Relaxed structures from a DFT study of WO2F adsorbed on Si-terminated tetragonal WSi2(112)

They can include metastable forms and reference structures, such as a clean host or a free molecule. Learned potentials proposed many of the starting structures, and made any amorphous part.

A slab (FO2Si60W25), relaxed in rev-vdW-DF2 with the first 48 atoms held:
88
Lattice="12.8777 0 0 -3.2607 9.6582 0 0 0 25" pbc="T T F"
Si 3.079 3.092 6
Si 9.518 3.092 6
Si -0.154 6.311 6
Si 6.285 6.311 6
Si 3.051 9.531 6
Si 9.49 9.531 6
Si 5.51 2.3 6.67
Si 11.949 2.3 6.67
Si 2.276 5.519 6.67
Si 8.715 5.519 6.67
Si -0.957 8.739 6.67
Si 5.482 8.739 6.67
W 1.479 1.485 7.322
W 7.918 1.485 7.322
W 4.685 4.705 7.322
W 11.124 4.705 7.322
W 1.451 7.924 7.322
W 7.89 7.924 7.322
Si 3.887 0.671 7.973
Si 10.326 0.671 7.973
Si 0.654 3.89 7.973
Si 7.093 3.89 7.973
Si 3.86 7.109 7.973
Si 10.299 7.109 7.973
Si 3.085 3.098 8.643
Si 9.524 3.098 8.643
Si -0.148 6.317 8.643
Si 6.29 6.317 8.643
Si 3.057 9.537 8.643
Si 9.496 9.537 8.643
W 5.493 2.283 9.294
W 11.932 2.283 9.294
W 2.26 5.503 9.294
W 8.699 5.503 9.294
W -0.973 8.722 9.294
W 5.465 8.722 9.294
Si 1.462 1.468 9.946
Si 7.901 1.468 9.946
Si 4.668 4.688 9.946
Si 11.107 4.688 9.946
Si 1.435 7.907 9.946
Si 7.874 7.907 9.946
Si 3.893 0.676 10.616
Si 10.332 0.676 10.616
Si 0.66 3.896 10.616
Si 7.099 3.896 10.616
Si 3.866 7.115 10.616
Si 10.304 7.115 10.616
W 3.076 3.086 11.248
W 9.524 3.085 11.269
W -0.146 6.314 11.304
W 6.275 6.301 11.323
W 3.046 9.549 11.299
W 9.481 9.525 11.278
Si 5.484 2.315 11.862
Si 11.946 2.291 11.873
Si 2.291 5.494 11.862
Si 8.712 5.508 11.88
Si -0.959 8.732 11.876
Si 5.467 8.738 11.878
Si 4.638 4.658 12.65
Si 1.441 1.464 12.74
Si 7.911 1.474 12.744
Si 7.888 7.916 12.71
Si 11.096 4.679 12.765
Si 1.432 7.919 12.751
W 3.909 0.7 13.175
W 10.35 0.71 13.19
W 0.688 3.901 13.17
W 7.108 3.914 13.165
W 3.887 7.116 13.166
W 10.323 7.14 13.189
Si 3.042 3.056 13.893
Si 9.487 3.092 13.89
Si -0.217 6.309 13.921
Si 3.056 9.463 13.915
Si 9.446 9.524 13.899
Si 6.261 6.272 14.009
Si 5.716 2.161 14.41
Si 11.959 2.426 14.374
Si 8.753 5.58 14.379
Si 2.132 5.719 14.408
Si 5.63 8.698 14.364
Si -1.023 8.949 14.366
W 4.679 4.707 15.288
O 5.379 2.994 15.837
O 2.959 5.386 15.84
F 5.378 5.421 16.922

A slab (FO2Si60W25), relaxed in rev-vdW-DF2 with the first 48 atoms held:
88
Lattice="12.8777 0 0 -3.2607 9.6582 0 0 0 25" pbc="T T F"
Si 3.079 3.092 6
Si 9.518 3.092 6
Si -0.154 6.311 6
Si 6.285 6.311 6
Si 3.051 9.531 6
Si 9.49 9.531 6
Si 5.51 2.3 6.67
Si 11.949 2.3 6.67
Si 2.276 5.519 6.67
Si 8.715 5.519 6.67
Si -0.957 8.739 6.67
Si 5.482 8.739 6.67
W 1.479 1.485 7.322
W 7.918 1.485 7.322
W 4.685 4.705 7.322
W 11.124 4.705 7.322
W 1.451 7.924 7.322
W 7.89 7.924 7.322
Si 3.887 0.671 7.973
Si 10.326 0.671 7.973
Si 0.654 3.89 7.973
Si 7.093 3.89 7.973
Si 3.86 7.109 7.973
Si 10.299 7.109 7.973
Si 3.085 3.098 8.643
Si 9.524 3.098 8.643
Si -0.148 6.317 8.643
Si 6.29 6.317 8.643
Si 3.057 9.537 8.643
Si 9.496 9.537 8.643
W 5.493 2.283 9.294
W 11.932 2.283 9.294
W 2.26 5.503 9.294
W 8.699 5.503 9.294
W -0.973 8.722 9.294
W 5.465 8.722 9.294
Si 1.462 1.468 9.946
Si 7.901 1.468 9.946
Si 4.668 4.688 9.946
Si 11.107 4.688 9.946
Si 1.435 7.907 9.946
Si 7.874 7.907 9.946
Si 3.893 0.676 10.616
Si 10.332 0.676 10.616
Si 0.66 3.896 10.616
Si 7.099 3.896 10.616
Si 3.866 7.115 10.616
Si 10.304 7.115 10.616
W 3.081 3.091 11.273
W 9.511 3.086 11.269
W -0.17 6.306 11.323
W 6.289 6.309 11.297
W 3.047 9.529 11.282
W 9.485 9.533 11.277
Si 5.509 2.295 11.879
Si 11.94 2.292 11.879
Si 2.265 5.529 11.889
Si 8.718 5.497 11.873
Si -0.938 8.729 11.9
Si 5.48 8.73 11.879
Si 1.461 1.498 12.659
Si 7.887 1.476 12.745
Si 4.659 4.676 12.734
Si 11.09 4.675 12.723
Si 7.855 7.914 12.747
Si 1.405 7.905 12.83
W 3.908 0.711 13.198
W 10.362 0.707 13.186
W 0.701 3.894 13.168
W 7.124 3.922 13.196
W 3.89 7.143 13.184
W 10.328 7.147 13.159
Si 3.053 3.063 13.896
Si 9.463 3.129 13.89
Si 6.21 6.318 13.902
Si 2.993 9.525 13.898
Si 9.421 9.548 13.876
Si -0.074 6.218 13.989
Si 5.51 2.417 14.369
Si 11.821 2.561 14.381
Si 2.442 5.466 14.401
Si 5.367 8.988 14.381
Si 8.526 5.864 14.465
Si -1.186 9.182 14.516
W -1.99 6.778 15.608
O 9.116 6.01 16.025
O -1.373 8.457 16.113
F -1.308 5.243 16.534

A slab (FO2Si60W25), relaxed in rev-vdW-DF2 with the first 48 atoms held:
88
Lattice="12.8777 0 0 -3.2607 9.6582 0 0 0 25" pbc="T T F"
Si 3.079 3.092 6
Si 9.518 3.092 6
Si -0.154 6.311 6
Si 6.285 6.311 6
Si 3.051 9.531 6
Si 9.49 9.531 6
Si 5.51 2.3 6.67
Si 11.949 2.3 6.67
Si 2.276 5.519 6.67
Si 8.715 5.519 6.67
Si -0.957 8.739 6.67
Si 5.482 8.739 6.67
W 1.479 1.485 7.322
W 7.918 1.485 7.322
W 4.685 4.705 7.322
W 11.124 4.705 7.322
W 1.451 7.924 7.322
W 7.89 7.924 7.322
Si 3.887 0.671 7.973
Si 10.326 0.671 7.973
Si 0.654 3.89 7.973
Si 7.093 3.89 7.973
Si 3.86 7.109 7.973
Si 10.299 7.109 7.973
Si 3.085 3.098 8.643
Si 9.524 3.098 8.643
Si -0.148 6.317 8.643
Si 6.29 6.317 8.643
Si 3.057 9.537 8.643
Si 9.496 9.537 8.643
W 5.493 2.283 9.294
W 11.932 2.283 9.294
W 2.26 5.503 9.294
W 8.699 5.503 9.294
W -0.973 8.722 9.294
W 5.465 8.722 9.294
Si 1.462 1.468 9.946
Si 7.901 1.468 9.946
Si 4.668 4.688 9.946
Si 11.107 4.688 9.946
Si 1.435 7.907 9.946
Si 7.874 7.907 9.946
Si 3.893 0.676 10.616
Si 10.332 0.676 10.616
Si 0.66 3.896 10.616
Si 7.099 3.896 10.616
Si 3.866 7.115 10.616
Si 10.304 7.115 10.616
W 3.075 3.091 11.272
W 9.517 3.089 11.274
W -0.161 6.31 11.27
W 6.28 6.314 11.266
W 3.045 9.528 11.266
W 9.494 9.529 11.277
Si 5.515 2.291 11.903
Si 11.95 2.291 11.876
Si 2.274 5.511 11.874
Si 8.712 5.519 11.882
Si -0.962 8.739 11.931
Si 5.482 8.738 11.876
Si 4.666 4.709 12.723
Si 1.407 7.907 12.73
Si 1.45 1.46 12.764
Si 7.875 1.476 12.782
Si 11.085 4.694 12.754
Si 7.851 7.907 12.768
W 3.937 0.698 13.19
W 10.359 0.704 13.185
W 0.685 3.921 13.18
W 7.118 3.927 13.184
W 3.893 7.132 13.17
W 10.327 7.14 13.182
Si 3.021 3.114 13.859
Si 9.448 3.093 13.897
Si -0.221 6.332 13.89
Si 6.236 6.311 13.889
Si 3.025 9.504 13.863
Si 9.435 9.537 13.886
Si 11.829 2.551 14.371
Si 8.641 5.708 14.371
Si 2.127 5.808 14.366
Si 5.391 8.943 14.38
Si 5.334 2.679 14.523
Si -1.155 8.998 14.555
W 4.025 0.491 15.877
O 5.123 2.092 16.09
O 1.537 8.701 16.377
F 2.737 1.161 17.088

A slab (FO2Si60W25), relaxed in rev-vdW-DF2 with the first 48 atoms held:
88
Lattice="12.8777 0 0 -3.2607 9.6582 0 0 0 25" pbc="T T F"
Si 3.079 3.092 6
Si 9.518 3.092 6
Si -0.154 6.311 6
Si 6.285 6.311 6
Si 3.051 9.531 6
Si 9.49 9.531 6
Si 5.51 2.3 6.67
Si 11.949 2.3 6.67
Si 2.276 5.519 6.67
Si 8.715 5.519 6.67
Si -0.957 8.739 6.67
Si 5.482 8.739 6.67
W 1.479 1.485 7.322
W 7.918 1.485 7.322
W 4.685 4.705 7.322
W 11.124 4.705 7.322
W 1.451 7.924 7.322
W 7.89 7.924 7.322
Si 3.887 0.671 7.973
Si 10.326 0.671 7.973
Si 0.654 3.89 7.973
Si 7.093 3.89 7.973
Si 3.86 7.109 7.973
Si 10.299 7.109 7.973
Si 3.085 3.098 8.643
Si 9.524 3.098 8.643
Si -0.148 6.317 8.643
Si 6.29 6.317 8.643
Si 3.057 9.537 8.643
Si 9.496 9.537 8.643
W 5.493 2.283 9.294
W 11.932 2.283 9.294
W 2.26 5.503 9.294
W 8.699 5.503 9.294
W -0.973 8.722 9.294
W 5.465 8.722 9.294
Si 1.462 1.468 9.946
Si 7.901 1.468 9.946
Si 4.668 4.688 9.946
Si 11.107 4.688 9.946
Si 1.435 7.907 9.946
Si 7.874 7.907 9.946
Si 3.893 0.676 10.616
Si 10.332 0.676 10.616
Si 0.66 3.896 10.616
Si 7.099 3.896 10.616
Si 3.866 7.115 10.616
Si 10.304 7.115 10.616
W 3.075 3.086 11.279
W 9.511 3.102 11.293
W -0.146 6.306 11.277
W 6.275 6.306 11.27
W 3.05 9.527 11.27
W 9.489 9.516 11.324
Si 5.503 2.303 11.878
Si 11.953 2.293 11.886
Si 2.276 5.511 11.88
Si 8.69 5.526 11.869
Si 5.468 8.74 11.875
Si -0.961 8.751 11.898
Si 11.103 4.681 12.72
Si 1.479 7.906 12.668
Si 7.855 7.892 12.716
Si 1.465 1.435 12.818
Si 7.892 1.449 12.761
Si 4.678 4.67 12.756
W 3.925 0.687 13.192
W 10.342 0.716 13.173
W 0.682 3.926 13.18
W 7.123 3.931 13.197
W 3.89 7.143 13.186
W 10.339 7.131 13.16
Si 3.085 3.016 13.899
Si 9.516 3.05 13.895
Si -0.142 6.237 13.879
Si 6.309 6.264 13.895
Si 3.053 9.472 13.898
Si 9.4 9.574 13.99
Si 5.736 2.196 14.357
Si 12.037 2.342 14.398
Si 2.535 5.38 14.377
Si 5.718 8.632 14.377
Si 9.005 5.38 14.467
Si -0.503 8.51 14.513
W 9.98 7.71 15.623
O 9.152 5.963 16.028
O -1.216 8.332 16.114
F 8.523 8.444 16.632
